Relaxed structures from a DFT study of gaseous HfFCl; name: chlorofluorohafnium

They can include metastable forms and fragments. An ion may have rearranged or come apart. Learned potentials proposed many of the starting structures.

The neutral form of HfFCl (1 Cl, 1 F and 1 Hf atoms, singlet), relaxed in ωB97X-D3(BJ):
3
pbc="F F F"
Hf 0.14 0.439 0.159
F 1.793 -0.375 0.608
Cl -1.933 -0.064 -0.767

The cation of HfFCl (1 Cl, 1 F and 1 Hf atoms, charge +1, doublet), relaxed in ωB97X-D3(BJ):
3
pbc="F F F"
Hf 0.081 0.742 0.256
F 1.518 -0.378 0.466
Cl -1.599 -0.364 -0.721

The anion of HfFCl (1 Cl, 1 F and 1 Hf atoms, charge -1, doublet), relaxed in ωB97X-D3(BJ):
3
pbc="F F F"
Hf 0.153 -0.006 0.056
F 1.986 -0.067 0.748
Cl -2.139 0.074 -0.803
